Relaxed structures: I-42d AgAlS2(110) on I4/mmm La2O2Te(102)

3 cells of AgAlS2(110) on 2 of La2O2Te(102), with [1-10] along [010]; the film is strained by +1.9% and +0.2% in the plane and −0.8% along its normal. The learned potential PET-MAD placed the film on the substrate, for up to three pairs of terminations. DFT then relaxed up to 6 Å on each side of the interface, with the rest of the substrate held and the rest of the film rigid, and the same atoms of each slab alone.

The interface (27 Ag, 27 Al, 44 La, 44 O, 54 S and 22 Te atoms), relaxed in r2SCAN+rVV10:
218
Lattice="-8.226 0 0 -4.113 -15.4434 0 0 0 50.4" pbc="T T F"
La -6.172 -1.971 6.868
La -2.059 -1.971 6.868
Te -8.226 -4.628 7.32
Te -4.113 -4.628 7.32
O -8.228 -1.03 7.25
O -4.115 -1.03 7.25
O -8.224 -8.489 7.447
O -4.111 -8.489 7.447
La -6.172 -7.511 7.968
La -2.058 -7.511 7.968
La -8.227 -10.581 8.547
La -4.114 -10.581 8.547
Te -10.289 -13.332 9.049
Te -6.176 -13.332 9.049
O -10.283 -9.546 9.106
O -6.17 -9.546 9.106
O -6.17 -1.776 9.084
O -2.057 -1.776 9.084
La -8.227 -0.706 9.626
La -4.114 -0.706 9.626
La -6.171 -3.901 10.206
La -2.058 -3.901 10.206
O -8.225 -10.548 10.847
O -4.112 -10.548 10.847
Te -8.227 -6.716 10.792
Te -4.114 -6.716 10.792
O -8.227 -2.824 10.807
O -4.114 -2.824 10.807
La -10.284 -9.551 11.507
La -6.171 -9.551 11.507
La -8.228 -12.69 11.909
La -4.115 -12.69 11.909
O -10.283 -11.636 12.545
O -6.17 -11.636 12.545
O -6.169 -3.915 12.545
O -2.057 -3.915 12.545
Te -6.17 -0.054 12.545
Te -2.057 -0.054 12.545
La -8.226 -2.903 13.182
La -4.113 -2.903 13.182
La -6.17 -6.022 13.649
La -2.056 -6.022 13.649
O -8.226 -12.732 14.286
O -4.113 -12.732 14.286
Te -8.226 -8.871 14.286
Te -4.113 -8.871 14.286
O -8.226 -5.01 14.286
O -4.113 -5.01 14.286
La -10.283 -11.72 14.922
La -6.169 -11.72 14.922
La -8.226 -14.839 15.389
La -4.113 -14.839 15.389
O -10.283 -13.827 16.026
O -6.169 -13.827 16.026
O -6.169 -6.105 16.026
O -2.056 -6.105 16.026
Te -6.17 -2.245 16.026
Te -2.057 -2.245 16.026
La -8.226 -5.094 16.663
La -4.113 -5.094 16.663
La -10.283 -8.213 17.13
La -6.17 -8.213 17.13
O -8.226 -14.923 17.767
O -4.113 -14.923 17.767
Te -8.226 -11.062 17.767
Te -4.113 -11.062 17.767
O -8.226 -7.201 17.767
O -4.113 -7.201 17.767
La -10.283 -13.911 18.403
La -6.169 -13.911 18.403
La -8.226 -1.586 18.87
La -4.113 -1.586 18.87
O -10.283 -8.296 19.507
O -6.169 -8.296 19.507
Te -6.17 -4.436 19.507
Te -2.057 -4.436 19.507
O -6.17 -0.575 19.507
O -2.057 -0.575 19.507
La -8.243 -7.264 20.144
La -4.104 -7.244 20.144
La -10.291 -10.377 20.698
La -6.166 -10.356 20.727
O -8.222 -1.659 21.211
O -4.11 -1.644 21.224
Te -8.233 -13.171 21.335
Te -4.121 -13.144 21.329
O -4.11 -9.339 21.335
O -8.231 -9.359 21.368
La -6.177 -0.609 21.82
La -2.039 -0.605 21.82
La -8.223 -3.772 22.421
La -4.109 -3.758 22.397
O -6.162 -2.711 22.929
O -2.057 -2.712 22.917
Te -2.072 -6.587 23.014
O -10.337 -10.44 23.132
Te -6.168 -6.637 23.053
O -6.123 -10.36 23.197
La -8.266 -9.354 23.734
La -4.088 -9.227 23.686
La -6.188 -12.453 24.331
Te -4.095 -15.292 24.44
La -10.252 -12.418 24.378
Te -8.197 -15.354 24.479
O -4.11 -3.455 24.74
O -8.219 -3.407 24.716
O -8.222 -11.517 24.779
La -6.212 -2.473 25.22
La -2.042 -2.543 25.199
O -4.161 -11.409 25.251
Ag -4.98 -5.639 25.283
S -10.412 -9.272 26.326
Al -3.985 -10.548 26.791
S -5.881 -9.213 26.914
Al -7.98 -14.94 27.067
S -6.212 -13.68 27.094
Ag -8.213 -10.349 27.113
Ag -4.271 -15.42 27.161
S -10.062 -14.076 27.211
S -6.026 -4.443 27.313
S -1.816 -4.377 27.46
Al -8 -5.151 27.714
S -3.777 -1.406 28.439
Ag -2.207 -8.209 28.626
S -3.81 -11.566 28.81
Al -6.032 -8.032 28.888
S -8.084 -7.014 28.856
Al -2.018 -2.777 29.04
Al -10.253 -12.888 29.078
S -4.223 -6.731 29.101
Ag -5.958 -2.553 29.137
S -8.348 -1.497 29.145
S -8.354 -11.695 29.242
Ag -5.975 -12.749 29.428
S -10.443 -14.348 30.817
S -6.268 -9.233 30.806
Ag -4.172 -0.341 30.827
Ag -8.224 -5.413 30.899
Al -4.112 -5.435 30.926
S -2.263 -4.066 30.865
Al -8.177 -10.403 31.049
Al -8.197 -0.169 31.004
Ag -4.015 -10.38 31.086
S -10.028 -9.13 31.136
S -6.014 -14.459 31.224
S -5.976 -4.108 31.167
S -8.019 -11.791 32.824
S -3.906 -6.643 32.824
S -8.019 -1.496 32.824
Al -6.148 -13.055 32.996
Ag -10.262 -13.048 32.992
Al -10.261 -7.907 32.996
Ag -6.149 -7.9 32.992
Al -6.148 -2.759 32.996
Ag -2.036 -2.752 32.992
S -4.278 -11.793 33.175
S -8.391 -6.645 33.175
S -4.278 -1.497 33.175
S -6.333 -14.369 34.82
S -10.446 -9.221 34.82
S -6.333 -4.074 34.82
Ag -8.204 -10.474 35
Al -4.093 -10.48 35
Al -8.206 -5.332 35
Ag -4.091 -5.326 35
Ag -8.204 -0.178 35
Al -4.093 -0.184 35
S -10.074 -14.364 35.172
S -5.961 -9.216 35.172
S -1.848 -4.068 35.172
S -3.906 -11.791 36.827
S -8.019 -6.643 36.827
S -3.906 -1.496 36.827
Al -10.261 -13.055 36.999
Ag -6.149 -13.048 36.995
Ag -10.262 -7.9 36.995
Al -6.148 -7.907 36.999
Ag -6.149 -2.752 36.995
Al -2.035 -2.759 36.999
S -8.391 -11.793 37.178
S -4.278 -6.645 37.178
S -8.391 -1.497 37.178
S -10.452 -14.353 38.851
S -6.339 -9.205 38.851
S -2.226 -4.058 38.851
Al -8.211 -10.484 39
Ag -4.079 -10.443 39.001
Ag -8.192 -5.295 39.001
Al -4.098 -5.337 39
Al -8.211 -0.189 39
Ag -4.079 -0.147 39.001
S -5.949 -14.344 39.174
S -10.062 -9.196 39.174
S -5.949 -4.048 39.174
S -8.045 -11.847 40.787
S -3.932 -6.699 40.787
S -8.045 -1.551 40.787
Al -6.119 -13.028 41.024
Al -10.232 -7.88 41.024
Al -6.119 -2.732 41.024
Ag -10.178 -13.315 41.218
S -4.194 -11.826 41.167
Ag -6.065 -8.167 41.218
S -8.307 -6.678 41.167
Ag -1.952 -3.019 41.218
S -4.194 -1.53 41.167
Al -8.367 -15.166 42.475
Al -4.254 -10.018 42.475
Al -8.367 -4.87 42.475
Ag -12.188 -15.184 42.559
Ag -8.075 -10.036 42.559
Ag -3.962 -4.888 42.559
S -6.359 -14.284 42.859
S -10.472 -9.136 42.859
S -6.359 -3.988 42.859
S -10.065 -14.36 43.503
S -5.952 -9.212 43.503
S -1.839 -4.064 43.503

The strained slab of I-42d AgAlS2(110) alone (27 Ag, 27 Al and 54 S atoms), relaxed in r2SCAN+rVV10:
108
Lattice="-8.226 0 0 -4.113 -15.4434 0 0 0 30.24" pbc="T T F"
S -6.375 -14.288 6.611
S -10.488 -9.14 6.611
S -6.376 -3.992 6.611
S -10.084 -14.223 7.248
S -5.971 -9.075 7.248
S -1.858 -3.927 7.247
Ag -4.254 -15.131 7.543
Ag -8.367 -9.983 7.543
Ag -4.255 -4.835 7.543
Al -8.077 -15.121 7.625
Al -3.964 -9.973 7.625
Al -8.077 -4.825 7.625
Ag -6.247 -13.239 8.888
S -4.012 -11.768 8.949
Ag -10.36 -8.091 8.888
S -8.125 -6.621 8.949
Ag -6.247 -2.943 8.888
S -4.013 -1.473 8.949
Al -10.312 -12.972 9.094
Al -6.198 -7.824 9.094
Al -2.086 -2.676 9.094
S -8.393 -11.78 9.325
S -4.28 -6.632 9.325
S -8.394 -1.484 9.325
S -10.486 -14.291 10.938
S -6.373 -9.143 10.938
S -2.26 -3.995 10.938
Al -8.226 -10.426 11.122
Ag -4.119 -10.38 11.128
Al -4.114 -5.278 11.122
Ag -8.233 -5.232 11.128
Al -8.227 -0.13 11.121
Ag -4.119 -0.085 11.128
S -5.977 -14.283 11.259
S -10.09 -9.135 11.259
S -5.977 -3.987 11.26
S -8.046 -11.731 12.945
S -3.933 -6.583 12.945
S -8.046 -1.436 12.945
Ag -10.289 -12.988 13.113
Al -6.175 -12.995 13.117
Al -10.288 -7.847 13.117
Ag -6.176 -7.84 13.113
Al -6.175 -2.699 13.117
Ag -2.063 -2.692 13.113
S -4.305 -11.733 13.296
S -8.418 -6.585 13.296
S -4.305 -1.437 13.296
S -6.36 -14.309 14.941
S -10.473 -9.162 14.941
S -6.36 -4.014 14.941
Ag -8.23 -10.414 15.121
Al -4.119 -10.42 15.121
Al -8.232 -5.272 15.121
Ag -4.117 -5.266 15.121
Ag -8.23 -0.118 15.121
Al -4.119 -0.125 15.121
S -10.1 -14.304 15.293
S -5.987 -9.156 15.293
S -1.874 -4.008 15.293
S -3.933 -11.731 16.948
S -8.046 -6.583 16.948
S -3.933 -1.436 16.948
Al -10.288 -12.995 17.12
Ag -6.176 -12.988 17.116
Ag -10.289 -7.84 17.116
Al -6.175 -7.847 17.12
Ag -6.176 -2.692 17.116
Al -2.062 -2.699 17.12
S -8.418 -11.733 17.299
S -4.305 -6.585 17.299
S -8.418 -1.437 17.299
S -10.479 -14.293 18.972
S -6.366 -9.146 18.972
S -2.253 -3.998 18.972
Al -8.238 -10.424 19.121
Ag -4.105 -10.383 19.122
Al -4.125 -5.277 19.121
Ag -8.218 -5.235 19.122
Al -8.238 -0.129 19.121
Ag -4.105 -0.088 19.122
S -5.975 -14.284 19.295
S -10.088 -9.136 19.295
S -5.975 -3.989 19.295
S -8.072 -11.787 20.908
S -3.959 -6.639 20.908
S -8.072 -1.491 20.908
Al -6.146 -12.968 21.145
Al -10.259 -7.82 21.145
Al -6.146 -2.672 21.145
Ag -10.204 -13.255 21.339
S -4.22 -11.766 21.288
Ag -6.091 -8.107 21.339
S -8.333 -6.618 21.288
Ag -1.978 -2.959 21.339
S -4.22 -1.471 21.288
Al -8.394 -15.106 22.597
Al -4.281 -9.958 22.597
Al -8.394 -4.81 22.597
Ag -12.214 -15.124 22.68
Ag -8.101 -9.976 22.68
Ag -3.988 -4.829 22.68
S -6.386 -14.224 22.98
S -10.499 -9.076 22.98
S -6.386 -3.928 22.98
S -10.091 -14.3 23.624
S -5.978 -9.152 23.624
S -1.865 -4.004 23.624
